Relaxed structures: LaTi on amorphous ZrO2

The learned potential PET-MAD made the oxide and the electrode by melting and quenching. DFT then relaxed the atoms toward forces of 0.1 eV/Å.

A periodic stack of oxide and electrode (La22O84Ti22Zr42), relaxed in r2SCAN:
170
Lattice="10.5 0 0 0 10.5 0 0 0 25.0028" pbc="T T T"
Zr 3.119 2.61 0.149
Zr 3.3 9.47 0.128
Zr 9.78 9.085 0.159
Zr 0.825 5.993 0.284
O 7.979 7.886 0.322
Zr 9.826 2.371 0.849
Zr 6.502 0.811 0.861
O 4.729 8.03 0.993
O 4.993 2.624 1.077
O 10.366 0.305 1.228
O 7.731 2.562 1.174
O 0.017 4.218 1.304
O 3.03 0.656 1.375
O 10.431 7.584 1.434
Zr 6.456 4.127 1.738
O 4.636 5.563 1.698
O 2.518 3.089 2.026
O 7.151 9.799 1.957
O 2.357 8.805 2.096
Zr 6.976 7.894 2.165
O 7.436 5.808 2.255
O 1.866 5.992 2.291
Zr 1.403 0.267 2.589
Zr 3.645 7.176 2.659
O 5.664 1.029 2.864
O 0.098 2.172 2.952
Zr 4.081 2.355 3.191
Zr 1.114 4.071 3.224
Zr 0.636 7.49 3.385
O 5.499 3.805 3.55
O 5.425 7.555 3.593
O 8.096 3.695 3.744
O 8.373 7.801 3.723
O 0.361 9.516 3.793
O 10.33 5.645 3.867
O 8.444 0.449 4.037
O 2.6 1.018 4.096
Zr 8.325 5.672 4.143
O 2.819 3.89 4.371
O 2.465 7.395 4.42
Zr 6.478 0.505 4.662
Zr 9.253 2.246 4.665
O 4.917 9.661 5.049
O 4.881 1.838 5.185
O 0.407 3.368 5.317
Zr 9.354 9.491 5.295
O 6.624 5.876 5.413
Zr 6.09 3.733 5.592
O 0.027 7.708 5.592
Zr 5.807 7.844 5.682
Zr 3.449 0.312 5.814
O 7.358 2.044 5.835
O 7.338 9.363 5.932
O 9.881 0.759 6.227
Zr 2.244 3.618 6.298
Zr 1.953 7.446 6.44
O 4.415 3.952 6.693
O 4.123 7.438 6.652
O 2.32 9.464 6.865
O 2.589 1.74 7.037
O 2.018 5.51 7.052
La 8.801 6.615 7.38
La 8.912 2.972 7.737
La 0.794 0.36 8.233
La 4.521 5.656 8.276
La 7.369 10.275 8.397
La 4.431 2.048 8.853
La 3.903 8.94 8.918
La 1.243 5.028 9.47
Ti 9.636 8.39 9.888
Ti 6.885 4.051 10.037
La 6.739 7.179 10.31
Ti 9.103 5.541 10.49
Ti 1.734 2.485 10.985
Ti 9.181 2.818 11.099
Ti 4.302 3.988 11.17
La 1.778 7.375 11.411
Ti 4.625 10.3 11.463
Ti 6.472 1.821 11.738
Ti 1.821 10.366 11.692
Ti 9.738 0.15 11.752
Ti 7.304 9.606 11.868
Ti 7.641 4.522 12.54
Ti 9.473 7.825 12.457
Ti 10.461 4.744 12.608
La 4.709 6.984 12.781
Ti 3.541 1.692 12.964
Ti 2.405 4.294 12.955
Ti 0.774 2.026 13.371
Ti 8.385 1.813 13.583
Ti 3.313 9.52 13.783
Ti 5.794 10.412 13.878
La 5.356 3.777 14.057
Ti 0.624 9.996 14.099
Ti 8.584 9.757 14.222
La 7.259 7.176 14.426
La 0.876 7.234 15.3
La 9.709 3.996 15.442
La 2.817 1.056 16.352
La 6.464 1.462 16.541
La 2.693 4.545 16.491
La 6.686 4.939 16.792
La 4.629 8.333 17.247
La 8.266 8.346 17.315
La 10.005 0.915 17.383
O 10.422 7.452 17.548
O 4.771 0.219 18.132
O 4.363 5.135 18.191
O 6.481 3.183 18.402
Zr 10.246 5.586 18.392
O 1.683 10.443 18.366
O 1.652 4.801 18.648
O 7.796 1.083 18.693
O 2.887 2.227 18.835
O 6.532 8.749 18.784
O 8.064 5.384 18.905
Zr 1.029 8.532 18.942
O 9.535 9.353 19.152
Zr 4.646 3.327 19.313
Zr 8.393 3.034 19.412
O 3.136 8.522 19.412
O 10.197 1.931 19.512
Zr 3.04 6.263 19.513
Zr 3.311 0.16 19.628
Zr 6.388 0.001 19.689
Zr 1.25 3.154 19.859
O 5.108 6.844 20.23
O 10.082 4.506 20.326
Zr 6.938 6.055 20.41
O 5.023 1.558 20.473
O 3.126 4.26 20.572
O 5.92 4.251 20.759
O 0.71 8.578 21.027
Zr 9.26 9.182 21.161
O 4.94 9.717 21.169
O 7.899 7.607 21.313
O 2.572 0.856 21.43
O 7.599 10.462 21.368
O 8.308 2.909 21.485
O 2.735 6.762 21.619
Zr 4.556 7.82 21.948
O 1.07 3.14 22.055
O 10.013 0.392 22.206
O 7.622 5.279 22.277
Zr 9.68 4.349 22.513
Zr 2.661 4.71 22.52
Zr 4.546 0.795 22.593
Zr 8.241 1.303 22.818
Zr 5.95 3.933 22.796
O 4.544 5.517 22.798
Zr 1.222 1.127 22.956
O 4.008 2.977 23.025
O 0.898 5.679 22.992
Zr 1.342 7.897 22.974
O 3.332 8.993 23.053
O 6.286 1.915 23.169
O 9.475 8.393 23.155
Zr 7.939 7.013 23.505
O 5.865 7.474 23.461
O 9.301 2.822 23.818
O 3.036 0.864 23.939
O 9.293 5.632 24.135
O 1.113 9.659 24.153
O 8.233 0.335 24.621
O 5.191 10.426 24.556
O 1.104 2.214 24.699
O 2.78 4.651 24.663
O 6.198 4.817 24.691
O 2.578 7.216 24.688
Zr 4.53 6.209 24.82

A periodic stack of oxide and electrode (La22O84Ti22Zr42), relaxed in r2SCAN:
170
Lattice="10.5 0 0 0 10.5 0 0 0 25.2951" pbc="T T T"
Zr 6.959 0.542 0.077
Zr 6.981 5.162 0.297
O 2.984 1.068 0.398
Zr 1.951 3.083 0.419
Zr 9.262 8.592 0.904
O 0.42 1.759 1.055
Zr 9.236 2.924 1.154
O 3.122 6.372 1.313
O 0.43 4.264 1.369
O 0.212 6.929 1.423
O 8.506 0.136 1.699
O 5.785 0.945 1.724
O 0.492 9.437 1.695
Zr 2.121 8.14 1.759
O 3.314 3.271 1.873
O 8.527 4.979 1.863
O 7.423 2.703 1.996
O 5.81 4.879 1.958
Zr 3.858 1.199 2.308
O 3.602 9.611 2.277
O 8.188 7.864 2.379
Zr 0.194 0.558 2.859
Zr 3.979 5.074 2.868
Zr 10.385 5.57 2.979
Zr 7.345 0.876 3.235
O 2.019 1.274 3.265
O 9.393 1.991 3.414
Zr 7.218 4.316 3.46
O 6.186 9.616 3.567
O 4.564 6.826 3.749
O 2.269 8.053 3.758
O 1.687 5.339 3.924
Zr 7.558 8.231 4.227
Zr 4.328 8.821 4.157
O 4.399 1.208 4.347
O 9.231 4.504 4.353
O 10.082 7.075 4.421
O 8.562 10.057 4.399
O 7.104 2.505 4.676
O 3.893 4.12 4.719
O 7.294 6.085 4.698
O 0.635 10.374 4.781
Zr 2.389 0.898 5.314
Zr 1.513 7.107 5.39
O 0.891 2.637 5.459
Zr 9.363 2.675 5.509
Zr 5.304 5.892 5.58
O 5.761 8.088 5.57
O 3.283 9.585 5.729
Zr 5.28 2.423 5.922
Zr 2.187 4.146 5.861
Zr 9.023 6.008 6.066
O 8.417 8.121 6.24
Zr 9.806 9.723 6.168
O 3.179 6.216 6.299
O 0.55 5.481 6.425
O 3.248 2.335 6.562
O 9.158 1.107 6.713
O 5.608 4.231 6.811
O 0.685 8.295 6.807
O 8.769 4.027 6.903
O 5.88 1.079 7.217
La 6.468 8.927 7.608
La 2.589 9.188 8.194
La 7.173 4.692 8.612
La 3.544 5.758 8.738
La 0.18 4.695 8.839
La 2.628 1.8 8.933
La 9.517 1.156 9.112
La 9.784 8.179 9.243
La 6.167 1.277 9.637
La 6.349 6.828 10.873
Ti 4.244 8.976 11.014
Ti 1.806 7.483 11.139
Ti 1.595 10.245 11.127
La 4.848 4.036 11.382
Ti 9.693 6.222 11.447
Ti 7.662 9.614 11.647
Ti 8.131 3.802 11.909
La 1.645 3.309 12.119
Ti 3.913 0.862 12.225
Ti 9.437 1.268 12.403
Ti 10.364 8.885 12.515
Ti 6.604 1.236 12.902
Ti 2.785 9.165 13.394
Ti 5.55 9.127 13.614
La 7.849 7.181 13.667
La 3.251 6.348 13.781
Ti 1.241 0.655 13.854
La 10.148 4.839 13.91
Ti 4.673 2.92 14.129
Ti 8.603 10.165 14.261
Ti 7.608 2.586 14.653
Ti 3.99 0.596 14.911
La 6.061 5.248 15.049
Ti 10.097 1.911 15.051
Ti 6.418 0.112 15.675
La 0.662 8.134 15.746
Ti 4.586 8.559 16.35
La 2.281 3.665 16.397
Ti 7.391 8.194 16.51
Ti 5.444 2.339 16.839
La 9.102 5.024 17.01
La 2.359 0.278 17.442
La 8.631 0.674 17.815
O 0.649 4.442 18.132
O 3.989 9.036 18.168
O 7.9 8.681 18.297
La 5.382 5.534 18.505
O 5.623 2.903 18.761
O 3.263 4.358 18.796
O 8.57 2.9 18.913
Zr 1.845 6.005 19.026
Zr 9.76 8.018 19.043
Zr 5.936 9.094 18.974
O 9.122 5.96 19.513
Zr 3.743 2.598 19.652
O 9.632 10.061 19.712
Zr 10.307 3.665 19.794
O 3.549 6.832 19.917
O 6.237 7.267 19.923
O 2.933 0.634 20.033
Zr 2.673 8.939 20.031
O 6.861 0.233 20.065
O 1.001 7.565 20.231
O 0.685 2.023 20.254
Zr 7.125 2.877 20.345
O 6.598 4.765 20.655
O 1.183 4.912 20.723
O 4.661 9.128 20.818
O 5.293 2.233 21.259
Zr 8.333 5.984 21.378
O 9.115 8.079 21.435
Zr 8.614 10.208 21.395
O 8.914 3.882 21.452
Zr 4.923 7.008 21.514
O 2.926 2.968 21.595
O 1.505 9.555 21.746
Zr 5.477 0.239 21.846
Zr 1.63 1.141 21.791
O 7.76 1.646 21.95
Zr 0.542 7.853 22.416
O 10.077 0.696 22.48
Zr 2.025 4.58 22.546
O 6.791 6.707 22.51
O 6.909 9.505 22.493
O 3.485 0.426 22.746
O 4.162 5.242 22.689
O 2.222 6.777 22.727
O 10.049 5.914 22.758
Zr 9.261 2.548 23.108
Zr 4.882 3.194 23.136
O 0.806 2.885 23.189
O 4.593 8.067 23.258
O 5.591 1.197 23.864
Zr 6.66 8.033 24.084
O 3.297 3.276 24.215
O 6.378 3.912 24.168
O 10.473 7.953 24.371
Zr 3.516 6.637 24.499
O 1.71 5.157 24.6
Zr 3.815 10.15 24.558
O 9.066 4.165 24.688
O 8.486 1.77 24.802
O 8.077 9.415 24.778
Zr 10.246 5.872 24.862
O 5.519 6.497 25.069
O 8.181 6.801 25.081
O 2.739 8.491 25.076
O 5.587 9.451 25.208

A periodic stack of oxide and electrode (La22O84Ti22Zr42), relaxed in r2SCAN:
170
Lattice="10.5 0 0 0 10.5 0 0 0 25.2134" pbc="T T T"
Zr 3.874 4.256 0.034
O 5.582 5.511 0.04
Zr 7.45 2.388 0.343
O 9.31 3.464 0.325
O 1.589 8.371 0.426
O 9.549 9.155 0.554
O 0.734 1.014 0.734
O 2.871 5.852 0.919
O 5.963 0.39 1.063
O 8.432 0.79 1.068
O 7.994 5.914 1.107
O 3.304 0.068 1.313
O 0.128 6.036 1.453
Zr 5.868 6.957 1.452
O 1.135 3.568 1.597
O 4.539 8.391 1.756
O 7.264 8.507 1.781
Zr 9.23 7.538 1.94
Zr 2.388 1.902 2.039
O 3.85 3.669 2.132
O 7.256 3.425 2.151
Zr 9.387 4.326 2.183
Zr 2.28 8.908 2.233
Zr 9.925 0.274 2.344
Zr 2.116 5.174 2.723
O 0.066 8.737 2.923
Zr 5.324 10.054 2.882
O 1.505 0.295 3.066
O 9.745 2.325 3.118
Zr 5.588 2.834 3.225
O 2.252 7.163 3.23
O 4.131 1.299 3.302
O 5.769 6.284 3.268
O 8.616 6.227 3.48
O 6.575 1.133 3.783
O 0.279 4.727 3.838
O 3.633 9.339 3.996
O 2.159 2.681 4.179
O 9.129 10.373 4.239
O 3.062 5.285 4.582
O 6.33 9.212 4.575
Zr 6.675 7.169 4.796
Zr 2.733 0.519 4.902
Zr 0.159 2.718 4.903
O 5.335 3.64 4.96
Zr 9.598 5.867 5.268
Zr 2.94 7.327 5.262
Zr 7.598 0.228 5.442
O 0.74 0.717 5.505
O 8.611 7.823 5.524
Zr 10.477 9.158 5.509
O 0.786 7.127 5.616
O 9.289 3.916 5.847
Zr 3.201 3.737 5.869
O 7.309 5.643 6.069
O 4.915 7.372 6.069
O 2.436 9.366 6.263
O 3.828 1.397 6.361
O 7.069 1.915 6.517
Zr 6.504 3.84 6.714
O 1.528 2.839 6.79
La 4.907 9.726 7.208
O 7.354 9.737 7.329
Ti 0.55 1.029 7.449
O 4.607 4.1 7.4
Ti 0.999 6.618 7.575
La 7.781 7.253 7.895
La 10.432 4.131 8.079
Ti 1.835 9.037 8.178
Ti 9.416 9.636 8.205
La 3.981 6.272 8.452
La 7.892 1.411 8.824
La 3.375 2.346 8.808
Ti 10.468 7.665 9.931
Ti 0.706 10.484 10.059
Ti 3.546 10.275 10.431
Ti 1.65 5.501 10.882
La 5.917 8.048 11.004
Ti 2.35 8.184 11.014
La 0.5 2.815 11.092
La 8.668 5.165 11.063
Ti 8.906 9.537 11.145
Ti 5.931 0.81 11.338
La 5.513 4.303 11.363
Ti 8.476 1.617 12.261
Ti 3.578 1.957 12.269
Ti 4.414 10.01 13.054
La 0.006 7.279 13.207
Ti 7.349 9.908 13.244
La 1.074 0.039 13.279
La 3.492 6.71 13.732
La 1.072 4.012 13.843
Ti 7.956 3.697 13.98
Ti 6.023 1.618 14.09
La 7.15 6.698 14.158
Ti 5.076 4.067 14.555
Ti 3.256 1.951 14.824
La 9.108 1.2 15.441
La 6.003 9.641 16.085
Ti 6.85 3.45 16.524
Ti 3.375 4.28 16.571
La 1.162 8.452 16.801
Ti 4.661 1.891 16.934
La 10.25 4.662 16.927
La 1.59 1.67 17.591
La 6.059 6.362 17.604
O 3.976 5.349 18.069
O 1.158 6.442 18.108
O 6.894 3.971 18.442
O 2.02 9.905 18.507
O 10.008 8.521 18.612
O 6.404 9.85 18.705
Zr 4.193 9.841 18.787
O 4.79 1.598 18.861
La 7.241 1.631 19.215
O 9.592 4.811 19.214
Zr 2.865 6.524 19.308
O 4.647 7.797 19.419
Zr 4.632 3.793 19.476
O 7.702 6.784 19.527
Zr 8.026 8.826 19.468
Zr 10.328 6.695 19.823
O 1.16 1.472 20.048
Zr 0.457 9.905 19.963
O 8.938 0.117 20.279
Zr 0.292 3.401 20.343
Zr 7.763 4.829 20.373
O 1.656 7.978 20.441
O 1.349 5.267 20.589
O 4.004 5.582 20.826
O 3.298 3.024 20.883
O 6.202 3.477 20.938
O 3.602 10.192 20.923
O 8.932 2.815 21.025
Zr 5.705 6.93 21.012
O 9.59 8.261 20.957
O 6.847 8.714 21.291
O 6.66 0.999 21.519
Zr 2.442 1.304 21.82
O 0.923 10.249 21.934
Zr 5.36 9.93 22.109
Zr 8.671 0.973 22.242
Zr 2.62 4.664 22.224
O 7.314 6.045 22.186
O 4.41 8.046 22.203
Zr 2.395 8.502 22.332
O 1.26 2.986 22.386
Zr 5.844 2.726 22.769
Zr 8.936 7.608 22.755
O 4.374 1.278 22.866
O 2.431 6.583 23.07
O 4.338 4.112 23.204
O 8.881 9.675 23.317
O 0.5 8.111 23.376
O 10.074 1.429 23.654
O 2.605 10.136 23.692
O 7.35 3.666 23.763
O 7.298 1.123 23.896
O 9.659 6.044 23.99
O 5.55 9.674 24.073
O 1.83 4.533 24.265
O 7.435 7.704 24.339
Zr 0.421 10.021 24.314
Zr 7.634 5.579 24.362
Zr 0.714 2.793 24.716
Zr 1.137 6.536 24.761
Zr 4.328 0.656 24.936
O 2.836 2.304 25.146
O 5.366 2.585 25.105
Zr 7.491 9.71 25.103

A periodic stack of oxide and electrode (La22O84Ti22Zr42), relaxed in r2SCAN:
170
Lattice="10.5 0 0 0 10.5 0 0 0 24.707" pbc="T T T"
Zr 7.574 8.664 0.007
Zr 0.912 6.999 0.105
Zr 4.078 9.153 0.091
O 6.517 3.932 0.196
Zr 8.132 5.348 0.158
O 2.597 5.691 0.158
Zr 4.771 5.592 0.529
Zr 7.435 1.944 0.598
O 9.234 2.915 0.551
O 8.064 10.449 0.838
O 0.531 0.975 0.958
O 4.183 7.436 1.224
O 8.634 7.276 1.252
O 0.36 8.935 1.344
O 1.116 3.548 1.532
O 3.169 10.015 1.642
O 5.735 1.442 1.717
O 4.013 4.117 1.815
O 6.232 8.866 1.764
O 8.618 4.717 2.096
O 6.062 5.971 2.174
O 0.79 6.46 2.159
Zr 1.466 0.011 2.504
Zr 9.775 2.995 2.635
Zr 2.155 4.946 2.568
O 8.14 1.781 2.675
Zr 9.803 7.839 2.816
Zr 7.06 10.399 2.879
Zr 4.609 2.474 3.045
Zr 5.102 7.565 3.085
O 2.896 1.436 3.446
Zr 7.348 5.19 3.551
O 3.251 6.836 3.647
O 8.782 9.512 3.574
O 0.293 1.414 3.711
O 0.641 4.17 3.915
O 0.893 9.012 3.977
O 5.945 3.726 4.085
O 8.707 6.632 4.213
O 5.965 1.115 4.301
O 3.204 4.017 4.261
O 5.983 9.034 4.293
O 8.583 3.763 4.532
O 5.972 6.383 4.758
Zr 1.761 2.532 4.93
Zr 2.149 7.689 5.298
Zr 10.017 10.256 5.326
Zr 7.178 2.514 5.605
Zr 4.628 4.797 5.606
Zr 9.888 4.978 5.694
Zr 5.071 10.399 5.761
Zr 7.301 7.591 5.919
O 3.429 9.164 5.852
O 8.702 1.173 6.031
O 0.662 6.543 6.029
O 1.018 1.018 6.128
O 3.397 6.275 6.304
O 0.889 3.718 6.446
O 8.778 8.91 6.353
O 6.238 3.969 6.687
O 8.511 6.161 6.783
O 6.122 1.205 6.938
O 6.083 9 6.893
La 2.087 10.277 7.725
La 10.08 2.241 7.803
La 10.214 7.735 7.949
La 4.405 7.703 7.987
La 2.106 5.043 8.071
La 7.498 10.328 8.31
La 4.844 2.661 8.413
La 7.668 4.833 8.535
Ti 2.409 2.295 10.239
La 3.617 10.184 10.366
La 5.986 6.939 10.502
La 10.408 10.352 10.84
La 0.298 3.78 10.938
Ti 7.456 1.74 11.198
Ti 2.867 7.557 11.249
Ti 3.362 4.853 11.377
Ti 0.36 6.67 11.439
Ti 8.72 8.236 11.623
Ti 4.632 1.912 11.661
Ti 6.333 9.784 11.818
Ti 8.297 5.508 12.19
Ti 6.065 4.047 12.265
Ti 0.911 8.74 13.11
Ti 8.639 2.788 13.242
La 1.385 1.602 13.298
Ti 4.698 6.317 13.295
Ti 8.38 10.451 13.37
Ti 2.014 6.173 13.516
Ti 6.18 1.595 13.638
Ti 7.207 7.643 13.62
Ti 3.849 3.697 13.794
La 3.92 9.62 13.816
Ti 10.293 4.481 13.885
Ti 9.745 6.882 14.188
Ti 7.425 4.838 14.569
La 9.669 9.461 15.91
La 6.334 8.971 16.048
La 2.375 8.268 16.416
La 2.387 1.449 16.49
La 9.231 2.564 16.508
La 4.978 5.346 16.51
La 1.135 5.08 16.796
Ti 8.347 6.102 16.84
La 6.108 1.81 16.91
O 0.822 2.829 17.785
O 9.211 4.749 17.906
O 6.785 5.92 17.976
O 4.122 1.418 18.14
O 2.283 10.139 18.053
O 4.502 7.794 18.289
O 6.231 9.909 18.4
O 5.576 3.706 18.532
O 1.247 6.909 18.499
O 7.881 2.225 18.555
Zr 9.797 7.721 18.861
Zr 8.294 0.048 18.957
O 2.726 4.364 18.99
Zr 4.198 9.935 19.021
Zr 7.547 4.185 19.184
Zr 3.021 6.547 19.21
Zr 6.5 7.612 19.152
Zr 4.058 2.917 19.547
Zr 0.928 10.132 19.724
Zr 0.733 3.177 19.777
O 8.078 8.57 19.891
O 10.101 1.313 20.053
O 2.716 8.781 20.083
O 2.183 1.881 20.419
O 9.355 3.929 20.464
O 6.499 6.06 20.542
O 4.603 0.831 20.609
O 5.385 8.651 20.878
O 7.616 0.305 21.016
O 6.986 3.098 20.97
O 9.722 6.953 20.95
O 1.297 4.592 21.227
O 3.627 6.436 21.181
O 4.136 3.495 21.491
Zr 8.769 2.014 21.655
Zr 9.182 8.961 21.682
O 0.822 9.355 21.742
Zr 9.96 5.297 22.057
Zr 2.644 8.281 22.063
Zr 5.85 10.326 22.055
Zr 3.166 1.599 22.313
Zr 5.878 6.932 22.268
Zr 2.817 5.076 22.594
O 7.298 8.487 22.591
O 10.16 3.091 22.715
Zr 6.046 3.438 22.688
O 1.404 6.628 22.73
O 3.659 10.054 22.703
O 9.411 0.263 22.846
O 7.928 5.039 22.81
O 5.042 1.708 23.105
O 4.905 5.139 23.203
O 7.503 2.019 23.28
O 4.224 7.613 23.318
O 1.52 1.028 23.374
O 2.497 3.292 23.51
O 9.671 8.294 23.754
O 2.002 8.698 24.139
O 5.859 9.822 24.078
Zr 0.332 10.027 24.114
O 10.119 5.476 24.203
Zr 0.717 2.682 24.39
O 6.577 6.74 24.376

A periodic stack of oxide and electrode (La22O84Ti22Zr42), relaxed in r2SCAN:
170
Lattice="10.5 0 0 0 10.5 0 0 0 24.545" pbc="T T T"
Zr 2.111 2.419 0.076
Zr 9.986 0.004 0.157
Zr 7.471 3.142 0.324
O 3.429 4.033 0.548
Zr 9.996 5.423 0.808
O 5.86 9.629 0.84
O 0.899 3.751 1.044
O 1.26 6.411 1.033
O 3.55 1.275 1.052
O 0.392 8.939 1.089
O 8.851 1.526 1.248
O 6.183 1.669 1.308
O 3.106 8.969 1.278
O 0.946 1.126 1.371
O 3.991 6.38 1.441
O 6.583 7.14 1.366
O 8.479 9.22 1.412
O 6.082 4.29 1.473
O 8.67 4.122 1.906
Zr 2.477 5.082 2.109
Zr 4.856 8.145 2.154
Zr 7.229 0.088 2.309
O 9.221 6.616 2.321
Zr 2.642 0.258 2.631
Zr 10.291 2.607 2.578
Zr 7.276 5.756 2.699
Zr 9.891 8.476 2.87
Zr 5.475 2.848 3.008
O 0.616 4.51 3.261
O 3.691 3.956 3.523
O 1.083 9.559 3.503
O 1.543 1.842 3.648
O 5.514 6.657 3.591
O 3.676 9.207 3.565
O 6.225 9.345 3.598
O 6.931 1.556 3.74
O 4.19 1.359 3.765
O 2.507 6.329 3.899
O 8.963 10.042 3.87
O 6.426 4.253 4.176
O 9.613 2.082 4.396
O 7.935 6.394 4.554
O 0.1 7.512 4.661
Zr 0.402 0.438 4.981
Zr 0.601 5.559 4.962
Zr 4.268 5.606 4.992
Zr 2.212 8.307 4.965
Zr 2.895 2.5 5.207
Zr 6.46 7.685 5.336
Zr 4.538 10.168 5.267
Zr 7.856 0.731 5.445
O 4.314 7.836 5.417
Zr 7.567 4.813 5.897
O 1.633 4.139 5.979
O 4.234 3.859 6.171
O 7.704 9.159 6.243
O 1.39 1.61 6.343
O 0.93 9.383 6.296
O 7.755 2.65 6.4
O 9.582 5.194 6.365
O 3.909 1.223 6.506
O 9.477 0.609 6.66
La 10.182 2.909 7.102
La 9.676 8.044 7.123
Ti 4.163 7.896 7.338
La 5.62 2.414 7.495
O 6.881 4.614 7.881
Ti 6.542 9.156 7.863
La 2.314 10.486 7.906
La 2.659 5.085 8.038
Ti 6.035 6.308 7.997
La 8.129 0.881 8.963
La 8.741 5.145 9.527
La 3.379 7.228 10.367
Ti 8.481 8.633 10.361
Ti 10.208 2.346 10.632
Ti 0.208 7.398 10.709
Ti 0.239 10.169 10.771
La 6.043 3.565 10.94
La 5.311 10.013 10.957
La 2.688 2.074 11.108
Ti 0.89 4.842 11.088
La 6.534 6.988 11.527
Ti 8.417 0.393 12.037
Ti 8.812 3.312 12.691
Ti 3.542 4.816 12.693
Ti 9.463 5.985 12.721
Ti 1.528 6.584 13.019
La 2.304 9.31 13.019
Ti 0.109 1.259 13.123
Ti 9.756 8.764 13.117
Ti 6.379 1.527 13.377
Ti 1.104 3.824 13.525
Ti 6.965 8.984 13.792
Ti 3.661 2.266 13.855
Ti 4.383 7.424 13.91
La 6.235 4.663 14.398
Ti 4.672 10.2 14.362
Ti 8.484 0.226 14.788
La 8.468 6.788 15.802
La 1.773 1.028 15.89
La 9.306 3.158 16.023
La 3.319 4.729 15.991
La 1.414 7.902 16.091
La 5.658 1.381 16.808
La 5.212 8.136 17.221
O 1.127 9.835 17.462
O 10.052 7.244 17.602
Zr 6.56 4.836 18.006
O 1.477 4.917 17.994
O 4.647 5.68 18.058
La 9.391 10.028 18.089
O 8.704 4.486 18.17
O 7.133 6.902 18.183
O 2.985 8.021 18.216
O 2.616 1.453 18.275
O 10.088 1.898 18.28
O 4.77 10.207 18.42
Zr 1.322 2.889 18.869
Zr 10.195 5.708 18.884
Zr 2.653 9.97 18.894
O 7.437 0.702 19.127
Zr 2.965 6.138 19.085
O 6.556 3.5 19.484
Zr 8.439 2.55 19.631
O 8.795 8.899 20.071
O 10.432 3.787 20.159
O 2.662 4.347 20.2
O 1.147 6.645 20.181
Zr 7.307 7.322 20.194
Zr 5.601 0.325 20.321
O 1.024 9.57 20.363
O 9.171 6.332 20.547
O 5.838 8.599 20.479
O 4.83 2.152 20.804
O 3.547 10.007 20.826
O 1.61 1.814 20.865
O 3.701 6.784 20.866
O 9.351 1.292 21.184
O 6.734 5.697 21.19
Zr 10.413 8.009 21.396
O 8.352 3.629 21.539
Zr 8.028 10.271 21.508
Zr 3.219 2.972 21.573
Zr 6.266 3.58 21.651
Zr 2.074 5.836 21.983
Zr 1.867 10.477 22.037
Zr 10.305 2.879 22.077
Zr 4.367 8.292 22.097
O 8.162 7.87 22.281
O 4.399 4.375 22.502
Zr 8.481 5.615 22.513
O 5.769 10.094 22.525
O 0.156 6.276 22.722
O 1.61 3.821 22.8
O 3.304 1.535 23.076
O 0.497 9.249 23.12
O 0.571 1.362 23.386
O 6.308 2.188 23.373
O 3.24 9.499 23.373
O 3.179 6.649 23.495
O 5.635 7.364 23.476
O 6.784 4.708 23.578
O 8.296 10.147 23.623
O 9.3 3.945 23.824
Zr 5.051 0.702 24.125
Zr 4.878 5.447 24.317
Zr 7.364 8.267 24.252
O 8.6 6.546 24.372
Zr 1.937 8.128 24.452
